Relaxed point defects in Cu2HgSiTeS3 (Cm)

Each is one defect in a periodic cell, named by the atoms that it adds and removes. Nearby atoms may have rearranged, and its site needn't be the most stable one. Unless it was free, the lattice is the bulk crystal's, which may come from another functional.

One interstitial Na atom (Cu12Hg6NaS18Si6Te6, charge +1), loosely relaxed in r2SCAN:
49
Lattice="3.8385 7.9746 -5.3198 -3.8385 7.9746 5.3198 8.2034 -3.9873 5.3064" pbc="T T T"
Hg 5.981 7.809 -2.743
Hg 2.082 5.167 -2.091
S 4.263 3.878 -1.346
Te 3.659 8.038 -1.332
Cu 0.068 6.184 -0.094
Cu 7.97 6.216 -0.064
Cu 3.921 5.805 -0.034
Cu -0.043 1.759 0.094
Cu 4.093 2.018 0.113
Cu -0.004 9.726 0.066
Cu 4.047 10.169 0.078
S 10.019 2.428 1.039
S 6.072 1.711 1.129
S 1.982 2.188 1.127
S 9.955 5.852 1.08
S 5.958 6.264 1.082
S 6.035 9.678 1.125
S 1.969 13.607 1.119
S 1.953 5.709 1.201
S 1.985 10.175 1.151
Si 9.915 4.146 2.337
Si 5.952 -0.032 2.351
Si 1.913 3.929 2.407
Si 5.959 7.96 2.41
Si 1.948 11.901 2.423
Hg 6.115 4.041 2.549
Hg -1.91 4.012 2.683
Hg 2.188 8.015 2.696
Na -1.771 10.302 3.532
S 4.342 -0.007 3.794
S 8.335 4.033 3.812
S 0.325 3.905 3.875
S 4.38 7.959 3.898
Te 7.877 -0.05 3.965
Te 3.835 3.953 4
Te -0.166 7.801 3.99
Te 3.895 11.967 3.992
Te 7.83 7.937 4.08
Cu 4.202 1.753 5.266
Cu 4.19 6.156 5.3
Cu 4.228 9.783 5.286
Cu 8.222 10.18 5.27
Cu 0.193 5.656 5.37
S 6.203 2.059 6.363
S 6.146 5.506 6.364
S 2.173 6.209 6.422
Si 6.118 3.787 7.59
Hg 2.35 3.948 7.885
S 4.563 3.948 9.126

One interstitial Na atom (Cu12Hg6NaS18Si6Te6, charge -1), loosely relaxed in r2SCAN:
49
Lattice="3.8385 7.9746 -5.3198 -3.8385 7.9746 5.3198 8.2034 -3.9873 5.3064" pbc="T T T"
Hg 5.955 7.823 -2.625
Te 3.582 7.955 -1.29
S 4.455 3.889 -0.816
Cu 0.098 14.303 -0.081
Cu 7.948 6.126 -0.035
Cu 3.942 10.137 0.069
Cu 3.893 5.846 0.16
Cu 3.982 1.919 0.33
S 9.864 2.627 0.847
S 9.944 5.87 1.11
S 5.959 9.691 1.13
S 1.98 13.691 1.145
S 6.007 1.662 1.222
S 1.872 2.212 1.235
S 1.873 5.747 1.238
S 5.962 6.268 1.167
S 1.889 10.24 1.17
Hg -0.95 12.496 1.845
Si 9.882 4.107 2.339
Si 5.944 7.994 2.415
Si 5.993 -0.058 2.491
Si 1.868 3.986 2.456
Hg 6.102 3.968 2.549
Si 1.521 11.966 2.505
Hg -1.832 3.993 2.578
Hg 2.153 8.122 2.68
Hg 6.087 11.966 2.7
Na -1.617 10.487 3.657
Te 8.06 0.099 3.816
S 8.313 4.033 3.82
S 4.335 -0.023 3.891
S 4.358 7.969 3.907
Te 3.722 11.975 3.91
S 0.302 3.954 3.952
Te 3.813 3.989 4.033
Te -0.183 7.834 4.032
Te 7.877 8.036 3.998
Cu 4.048 9.809 5.248
Cu 8.098 -1.977 5.325
Cu 4.145 1.786 5.309
Cu 8.187 2.209 5.257
Cu 8.19 5.784 5.292
Cu 4.195 6.188 5.348
Cu 0.204 5.699 5.456
S 6.158 2.135 6.388
S 6.159 5.559 6.385
S 2.182 6.247 6.477
Si 6.1 3.867 7.627
S 4.547 4.089 9.117

One interstitial Na atom (Cu12Hg6NaS18Si6Te6, atomic moments summing to 0.7 μB), relaxed in r2SCAN:
49
Lattice="3.8385 7.9746 -5.3198 -3.8385 7.9746 5.3198 8.2034 -3.9873 5.3064" pbc="T T T"
Hg 5.94 7.791 -2.75
Hg 2.111 5.182 -2.12
S 4.36 3.855 -1.294
Te 3.631 8.063 -1.33
Cu 7.968 6.193 -0.069
Cu 3.94 5.815 -0.045
Cu -0.044 1.778 0.073
Cu 4.091 2.01 0.137
Cu 0 9.731 0.063
Cu 4.057 10.186 0.074
S 9.993 2.5 0.961
S 6.069 1.678 1.141
S 1.977 2.204 1.139
S 9.954 5.863 1.085
S 5.965 6.246 1.09
S 6.033 9.65 1.121
S 1.951 13.572 1.119
S 1.955 5.707 1.188
S 1.993 10.167 1.153
Si 9.9 4.143 2.33
Si 5.938 -0.056 2.382
Si 1.914 3.944 2.409
Si 5.962 7.939 2.409
Si 1.963 11.879 2.441
Hg 6.112 3.995 2.53
Hg -1.907 3.989 2.673
Hg 2.178 7.984 2.653
Na -1.744 10.371 3.545
S 4.309 -0.023 3.788
S 8.329 4.033 3.816
S 0.33 3.93 3.88
S 4.38 7.941 3.888
Te 7.826 -0.048 3.973
Te 3.835 3.95 4.011
Te -0.164 7.822 4.002
Te 3.924 11.951 3.967
Te 7.826 7.95 4.089
Cu 8.252 2.196 5.221
Cu 4.204 1.739 5.264
Cu 4.201 6.15 5.308
Cu 4.203 9.765 5.267
Cu 8.218 10.191 5.274
Cu 0.181 5.674 5.381
S 6.193 2.081 6.381
S 6.155 5.526 6.385
S 2.168 6.219 6.413
Si 6.125 3.807 7.613
Hg 2.379 3.954 7.86
S 4.583 3.966 9.146
